Relaxed crystal structures

Bi3InTe4 (Pm), relaxed in r2SCAN+rVV10:
{"group": "Pm", "cell": {"a": 7.566, "b": 4.363, "c": 24.623, "beta": 90.15}, "sites": [["Bi", "1a", 0, 0, 0], ["Bi", "1a", 0.0017, 0, 0.2474], ["Bi", "1a", 0.3346, 0, 0.1795], ["Bi", "1a", 0.3333, 0, 0.4266], ["Bi", "1a", 0.6667, 0, 0.5911], ["Bi", "1b", 0.5005, 0.5, 0.0001], ["Bi", "1b", 0.5023, 0.5, 0.2476], ["Bi", "1b", 0.8346, 0.5, 0.1792], ["Bi", "1b", 0.8347, 0.5, 0.4278], ["In", "1a", 0.6661, 0, 0.8385], ["In", "1b", 0.1664, 0.5, 0.5907], ["In", "1b", 0.1673, 0.5, 0.839], ["Te", "1a", -0.0005, 0, 0.781], ["Te", "1a", 0.0123, 0, 0.5108], ["Te", "1a", 0.3258, 0, 0.6532], ["Te", "1a", 0.3332, 0, 0.9175], ["Te", "1a", 0.6697, 0, 0.3566], ["Te", "1a", 0.6679, 0, 0.071], ["Te", "1b", 0.1657, 0.5, 0.3553], ["Te", "1b", 0.167, 0.5, 0.0709], ["Te", "1b", 0.4929, 0.5, 0.5081], ["Te", "1b", 0.4991, 0.5, 0.7801], ["Te", "1b", 0.8317, 0.5, 0.9175], ["Te", "1b", 0.8424, 0.5, 0.6573]]}

RbBiO3 (Pm-3m), relaxed in r2SCAN+rVV10:
{"group": "Pm-3m", "cell": {"a": 4.228}, "sites": [["Rb", "1a", 0, 0, 0], ["Bi", "1b", 0.5, 0.5, 0.5], ["O", "3c", 0, 0.5, 0.5]]}

RbBiO3 (Pm-3m), relaxed in optB88-vdW:
{"group": "Pm-3m", "cell": {"a": 4.308}, "sites": [["Rb", "1a", 0, 0, 0], ["Bi", "1b", 0.5, 0.5, 0.5], ["O", "3c", 0, 0.5, 0.5]]}

Rb3BaBi4O12 (P4/mmm), relaxed in r2SCAN+rVV10:
{"group": "P4/mmm", "cell": {"a": 4.234, "c": 17.013}, "sites": [["Ba", "1a", 0, 0, 0], ["Rb", "2g", 0, 0, 0.2529], ["Rb", "1b", 0, 0, 0.5], ["Bi", "2h", 0.5, 0.5, 0.1279], ["Bi", "2h", 0.5, 0.5, 0.3765], ["O", "1c", 0.5, 0.5, 0], ["O", "2h", 0.5, 0.5, 0.2488], ["O", "1d", 0.5, 0.5, 0.5], ["O", "4i", 0, 0.5, 0.1145], ["O", "4i", 0, 0.5, 0.3728]]}

CsRb2BaBi4O12 (P4/mmm), relaxed in r2SCAN+rVV10:
{"group": "P4/mmm", "cell": {"a": 4.253, "c": 17.078}, "sites": [["Ba", "1a", 0, 0, 0], ["Rb", "2g", 0, 0, 0.2501], ["Cs", "1b", 0, 0, 0.5], ["Bi", "2h", 0.5, 0.5, 0.1271], ["Bi", "2h", 0.5, 0.5, 0.3746], ["O", "1c", 0.5, 0.5, 0], ["O", "2h", 0.5, 0.5, 0.2473], ["O", "1d", 0.5, 0.5, 0.5], ["O", "4i", 0, 0.5, 0.1136], ["O", "4i", 0, 0.5, 0.3673]]}

Cs2RbBaBi4O12 (P4/mmm), relaxed in r2SCAN+rVV10:
{"group": "P4/mmm", "cell": {"a": 4.273, "c": 17.155}, "sites": [["Ba", "1a", 0, 0, 0], ["Cs", "2g", 0, 0, 0.2511], ["Rb", "1b", 0, 0, 0.5], ["Bi", "2h", 0.5, 0.5, 0.1266], ["Bi", "2h", 0.5, 0.5, 0.3777], ["O", "1c", 0.5, 0.5, 0], ["O", "2h", 0.5, 0.5, 0.2479], ["O", "1d", 0.5, 0.5, 0.5], ["O", "4i", 0, 0.5, 0.1111], ["O", "4i", 0, 0.5, 0.3778]]}

Rb2TlBaBi4O12 (P4/mmm), relaxed in r2SCAN+rVV10:
{"group": "P4/mmm", "cell": {"a": 4.238, "c": 17.022}, "sites": [["Ba", "1a", 0, 0, 0], ["Rb", "2g", 0, 0, 0.2524], ["Tl", "1b", 0, 0, 0.5], ["Bi", "2h", 0.5, 0.5, 0.1277], ["Bi", "2h", 0.5, 0.5, 0.3761], ["O", "1c", 0.5, 0.5, 0], ["O", "2h", 0.5, 0.5, 0.2491], ["O", "1d", 0.5, 0.5, 0.5], ["O", "4i", 0, 0.5, 0.1151], ["O", "4i", 0, 0.5, 0.3734]]}

Rb4Bi4O11F (I4/mmm), relaxed in r2SCAN+rVV10:
{"group": "I4/mmm", "cell": {"a": 8.414, "c": 8.639}, "sites": [["F", "2a", 0, 0, 0], ["O", "2b", 0, 0, 0.5], ["Bi", "4e", 0, 0, 0.2628], ["Bi", "4d", 0, 0.5, 0.25], ["O", "4c", 0, 0.5, 0], ["O", "16n", 0, 0.247, 0.2445], ["Rb", "8h", 0.2481, 0.2481, 0]]}

CsBa2Bi4O12 (P4/mmm), relaxed in r2SCAN+rVV10:
{"group": "P4/mmm", "cell": {"a": 4.231, "c": 17.098}, "sites": [["Ba", "2g", 0, 0, 0.2452], ["Cs", "1b", 0, 0, 0.5], ["Bi", "2h", 0.5, 0.5, 0.1178], ["Bi", "2h", 0.5, 0.5, 0.3741], ["O", "1c", 0.5, 0.5, 0], ["O", "2h", 0.5, 0.5, 0.2495], ["O", "1d", 0.5, 0.5, 0.5], ["O", "4i", 0, 0.5, 0.1395], ["O", "4i", 0, 0.5, 0.3645]]}

Rb4Bi4O11F (P4/mmm), relaxed in r2SCAN+rVV10:
{"group": "P4/mmm", "cell": {"a": 4.202, "c": 17.325}, "sites": [["Rb", "1a", 0, 0, 0], ["Rb", "2g", 0, 0, 0.2552], ["Rb", "1b", 0, 0, 0.5], ["Bi", "2h", 0.5, 0.5, 0.1355], ["Bi", "2h", 0.5, 0.5, 0.3787], ["F", "1c", 0.5, 0.5, 0], ["O", "2h", 0.5, 0.5, 0.2548], ["O", "1d", 0.5, 0.5, 0.5], ["O", "4i", 0, 0.5, 0.1228], ["O", "4i", 0, 0.5, 0.375]]}

Ba2BiF2 (I4/mmm), relaxed in r2SCAN+rVV10:
{"group": "I4/mmm", "cell": {"a": 4.266, "c": 15.171}, "sites": [["Bi", "2a", 0, 0, 0], ["Ba", "4e", 0, 0, 0.3508], ["F", "4d", 0, 0.5, 0.25]]}

Cs3BaBi4O12 (Im-3m), relaxed in r2SCAN+rVV10:
{"group": "Im-3m", "cell": {"a": 8.592}, "sites": [["Ba", "2a", 0, 0, 0], ["Cs", "6b", 0, 0.5, 0.5], ["Bi", "8c", 0.25, 0.25, 0.25], ["O", "24h", 0, 0.2406, 0.2406]]}
